Relaxed structures: Im-3m Na(110) on P6/mmm TiB2(0001)

5 cells of Na(110) on 8 of TiB2(0001), with [1-10] along [11-20]; the film is strained by +2.3% and +0.2% in the plane and −0.5% along its normal. The learned potential PET-MAD placed the film on the substrate, for up to three pairs of terminations. DFT then relaxed up to 6 Å on each side of the interface, with the rest of the substrate held and the rest of the film rigid, and the same atoms of each slab alone.

The interface (B64Na20Ti32), relaxed in r2SCAN+rVV10:
116
Lattice="-6.0529 0 0 3.0264 -10.4838 0 0 0 35.84" pbc="T T F"
Ti -1.516 -7.863 6.795
Ti 1.511 -7.863 6.795
Ti -3.029 -5.242 6.795
Ti -0.003 -5.242 6.795
Ti -4.542 -2.621 6.795
Ti -1.516 -2.621 6.795
Ti -3.029 0 6.795
Ti -0.003 0 6.795
B -1.515 -9.611 8.367
B 1.511 -9.611 8.367
B -3.029 -8.738 8.367
B -0.002 -8.738 8.367
B -3.029 -6.99 8.367
B -0.002 -6.99 8.367
B -1.516 -6.117 8.367
B 1.511 -6.117 8.367
B -4.542 -4.369 8.367
B -1.515 -4.369 8.367
B -3.029 -3.496 8.367
B -0.002 -3.496 8.367
B -3.029 -1.748 8.367
B -0.002 -1.748 8.367
B -4.542 -0.875 8.367
B -1.516 -0.875 8.367
Ti -1.514 -7.863 9.996
Ti 1.512 -7.863 9.996
Ti -3.027 -5.242 9.996
Ti -0.001 -5.242 9.996
Ti -4.54 -2.621 9.996
Ti -1.514 -2.621 9.996
Ti -3.027 0 9.996
Ti -0.001 0 9.996
B -1.513 -9.61 11.59
B 1.513 -9.61 11.59
B -3.026 -8.736 11.59
B 0 -8.736 11.59
B -3.026 -6.989 11.59
B 0 -6.989 11.59
B -1.513 -6.116 11.59
B 1.513 -6.116 11.59
B -4.54 -4.368 11.59
B -1.513 -4.368 11.59
B -3.026 -3.495 11.59
B 0 -3.495 11.59
B -3.026 -1.747 11.59
B 0 -1.747 11.59
B -4.54 -0.874 11.59
B -1.513 -0.874 11.59
Ti -1.513 -7.863 13.199
Ti 1.513 -7.863 13.199
Ti -3.026 -5.242 13.199
Ti 0 -5.242 13.199
Ti -4.54 -2.621 13.199
Ti -1.513 -2.621 13.199
Ti -3.026 0 13.199
Ti 0 0 13.199
B -1.513 -9.609 14.802
B 1.514 -9.61 14.802
B -3.026 -8.736 14.803
B 0.001 -8.735 14.804
B -3.027 -6.988 14.807
B -0.001 -6.988 14.807
B -1.513 -6.115 14.808
B 1.513 -6.115 14.806
B -4.54 -4.369 14.808
B -1.514 -4.369 14.806
B -3.027 -3.496 14.806
B 0 -3.495 14.807
B -3.027 -1.749 14.804
B 0 -1.748 14.803
B -4.539 -0.874 14.802
B -1.512 -0.874 14.801
Ti -1.515 -7.858 16.43
Ti 1.513 -7.861 16.422
Ti -3.028 -5.243 16.431
Ti -0.002 -5.241 16.431
Ti -4.541 -2.625 16.43
Ti -1.512 -2.624 16.422
Ti -6.052 0.001 16.414
Ti -3.023 0 16.421
B -1.506 -9.611 17.931
B -0.004 -8.742 17.94
B -3.029 -1.742 17.938
B -4.533 -0.872 17.93
B 1.517 -9.615 17.964
B -3.024 -8.743 17.978
B -3.028 -6.999 17.984
B -0.006 -6.997 17.979
B -1.515 -6.119 17.978
B 1.51 -6.123 17.997
B -4.541 -4.364 17.979
B -1.517 -4.361 17.997
B -3.033 -3.486 17.98
B -0.001 -3.484 17.983
B 0.003 -1.74 17.98
B -1.51 -0.869 17.965
Na -3.011 -5.341 20.047
Na 0.014 -5.141 20.047
Na -2.537 -10.482 20.089
Na 1.264 -8.147 20.09
Na -1.764 -2.335 20.091
Na -1.778 -8.247 22.967
Na -4.804 -2.218 22.971
Na 1.225 -10.478 23.208
Na 1.267 -6.272 23.347
Na -1.763 -4.198 23.346
Na -1.838 -10.476 26.231
Na 1.188 -8.379 26.231
Na -1.838 -6.282 26.231
Na 1.188 -4.186 26.231
Na -1.838 -2.089 26.231
Na 1.188 -10.472 29.17
Na -1.838 -8.375 29.17
Na 1.188 -6.278 29.17
Na -1.838 -4.181 29.17
Na -4.864 -2.085 29.17

The strained slab of Im-3m Na(110) alone (Na20), relaxed in r2SCAN+rVV10:
20
Lattice="-6.0529 0 0 3.0264 -10.4838 0 0 0 22.4" pbc="T T F"
Na -1.839 -10.475 6.818
Na 1.193 -8.383 6.816
Na -1.835 -6.286 6.81
Na 1.188 -4.19 6.811
Na -1.837 -2.094 6.811
Na 1.182 -10.479 9.708
Na -1.84 -8.38 9.714
Na 1.184 -6.276 9.711
Na -1.841 -4.185 9.701
Na -4.872 -2.09 9.709
Na -1.852 -10.472 12.65
Na 1.175 -8.376 12.65
Na -1.852 -6.279 12.65
Na 1.175 -4.182 12.65
Na -1.852 -2.085 12.65
Na 1.175 -10.468 15.589
Na -1.852 -8.371 15.589
Na 1.175 -6.275 15.589
Na -1.852 -4.178 15.589
Na -4.878 -2.081 15.589

The interface (B64Na20Ti32), relaxed in r2SCAN+rVV10:
116
Lattice="-6.0529 0 0 3.0264 -10.4838 0 0 0 35.84" pbc="T T F"
B -1.516 -9.613 6.507
B 1.51 -9.613 6.507
B -3.028 -8.739 6.507
B -0.001 -8.739 6.507
B -3.029 -6.992 6.507
B -0.003 -6.992 6.507
B -1.514 -6.118 6.507
B 1.512 -6.118 6.507
B -4.543 -4.371 6.507
B -1.516 -4.371 6.507
B -3.028 -3.497 6.507
B -0.001 -3.497 6.507
B -3.029 -1.75 6.507
B -0.003 -1.75 6.507
B -4.541 -0.876 6.507
B -1.514 -0.876 6.507
Ti -1.515 -7.865 8.003
Ti 1.512 -7.865 8.003
Ti -3.028 -5.244 8.003
Ti -0.001 -5.244 8.003
Ti -4.541 -2.623 8.003
Ti -1.515 -2.623 8.003
Ti -3.028 -0.002 8.003
Ti -0.002 -0.002 8.003
B -1.514 -9.611 9.641
B 1.513 -9.611 9.641
B -3.027 -8.738 9.641
B 0 -8.738 9.641
B -3.027 -6.99 9.641
B 0 -6.99 9.641
B -1.513 -6.117 9.641
B 1.513 -6.117 9.641
B -4.54 -4.369 9.641
B -1.514 -4.369 9.641
B -3.027 -3.496 9.641
B 0 -3.496 9.641
B -3.027 -1.748 9.641
B 0 -1.748 9.641
B -4.54 -0.875 9.641
B -1.513 -0.875 9.641
Ti -1.513 -7.863 11.242
Ti 1.513 -7.863 11.242
Ti -3.026 -5.242 11.242
Ti 0 -5.242 11.242
Ti -4.54 -2.621 11.242
Ti -1.513 -2.621 11.242
Ti -3.026 0 11.242
Ti 0 0 11.242
B -1.513 -9.61 12.851
B 1.513 -9.61 12.851
B -3.026 -8.736 12.851
B 0 -8.736 12.851
B -3.026 -6.989 12.851
B 0 -6.989 12.851
B -1.513 -6.116 12.851
B 1.513 -6.116 12.851
B -4.54 -4.368 12.851
B -1.513 -4.368 12.851
B -3.026 -3.495 12.851
B 0 -3.495 12.851
B -3.026 -1.747 12.851
B 0 -1.747 12.851
B -4.54 -0.874 12.851
B -1.513 -0.874 12.851
Ti -1.513 -7.863 14.458
Ti 1.512 -7.863 14.46
Ti -3.026 -5.242 14.458
Ti 0.001 -5.242 14.46
Ti -4.54 -2.621 14.459
Ti -1.514 -2.621 14.459
Ti -3.026 0 14.459
Ti 0 0 14.459
B -1.513 -9.611 16.073
B 1.513 -9.609 16.08
B -3.028 -8.736 16.075
B 0.002 -8.736 16.078
B -3.029 -6.989 16.075
B 0.001 -6.989 16.079
B -1.511 -6.115 16.074
B 1.513 -6.116 16.08
B -4.541 -4.369 16.077
B -1.511 -4.367 16.076
B -3.026 -3.493 16.074
B 0 -3.496 16.079
B -3.028 -1.746 16.079
B 0 -1.749 16.074
B -4.538 -0.875 16.077
B -1.514 -0.872 16.076
Ti 0.003 -10.472 17.618
Ti -1.527 -7.865 17.59
Ti 1.513 -7.861 17.626
Ti -3.013 -5.234 17.593
Ti 0.002 -5.249 17.622
Ti -4.546 -2.633 17.61
Ti -1.521 -2.609 17.604
Ti -6.042 -0.009 17.597
Na 2.245 -9.762 20.523
Na -0.695 -7.763 20.545
Na -3.833 -5.74 20.535
Na -0.742 -3.628 20.508
Na -3.77 -1.43 20.505
Na -0.698 -9.847 23.599
Na -3.727 -7.756 23.62
Na -0.702 -5.668 23.6
Na -3.731 -3.566 23.571
Na -0.702 -1.46 23.559
Na 2.327 -9.851 26.652
Na -0.699 -7.755 26.652
Na -3.726 -5.658 26.652
Na -0.699 -3.561 26.652
Na -3.726 -1.464 26.652
Na -0.699 -9.847 29.592
Na -3.726 -7.751 29.592
Na -0.699 -5.654 29.592
Na -3.726 -3.557 29.592
Na -0.699 -1.46 29.592
